CsGeO6Br (P312)

This crystal was built from CsGeO6I (P312; itself a constructed crystal) by replacing I by Br.

Method
Structure relaxed by r2SCAN in the program VASP. Relaxed separately: the hybrid HSE06 (VASP) and PBEsol (VASP).

Computing times, on virtual CPUs of a shared Intel Xeon server
Method | k-points | One run
r2SCAN (VASP) | 5×5×4 | not given
PBEsol (VASP) | 5×5×4 | not given
MS2 (GPAW) | 5×5×4 | 2.6 min on 2 CPUs
LC-ωPBE (VASP) | 3×3×2 | not given
HSE06 (VASP) | 3×3×3 | not given
One run is the wall time to compute the 9-atom cell from scratch, at fixed geometry with those k-points, plus any analysis of its bands, orbitals and charges, which differs between methods. Semilocal runs correct the energies, forces and stresses of HSE06 (VASP) for a coarse k-mesh, and a single run's time leaves them out.

The formation energy's elemental references include the Br2 molecule. The HSE06 k-mesh is coarse, which can put its gap about 0.05 eV off.

Structure
The crystal is trigonal (P312). Its primitive cell in extended XYZ format, in Å:
9
Lattice="4.8985 0 0 -2.4492 4.2422 0 0 0 6.8618" pbc="T T T"
O 1.862 0.062 4.475
O 3.914 1.581 4.475
O 1.572 2.599 4.475
O 3.326 2.599 2.387
O 3.037 0.062 2.387
O 0.985 1.581 2.387
Ge 0 2.828 3.431
Br 2.449 1.414 3.431
Cs 0 0 0

Cs has 6 O at 3.03 Å; Ge has 6 O at 1.90 Å; Br has 6 O at 1.81 Å.

Properties
Property | Method and value
Band gap (eV) | r2SCAN gives 2.12, HSE06 gives 3.72, PBEsol gives 1.53
Formation energy (eV/atom) | r2SCAN gives −0.737, HSE06 gives −0.609, PBEsol gives −0.785
Volume per atom (Å³) | r2SCAN gives 15.84, HSE06 gives 15.76, PBEsol gives 15.74
Mean static permittivity | PBEsol gives 8.6
Bulk modulus (GPa) | r2SCAN gives 64, PBEsol gives 60
Harmonic-mean electron mass (m_e) | r2SCAN gives 0.754, HSE06 gives 0.704, PBEsol gives 0.696

In r2SCAN the gap is indirect; the valence edge is mainly O p; the conduction edge is mainly O p and Br s. In GPAW, PBEsol gives a formation energy of −0.713 eV/atom (while in VASP it gives −0.785 eV/atom). LC-ωPBE typically makes a semiconductor's gap 4.5 eV too wide. The hybrid LC-ωPBE in the program VASP disagrees on the band gap, giving 9.07 eV.

Stability
At 0 K, PBEsol finds no imaginary vibration at the zone centre.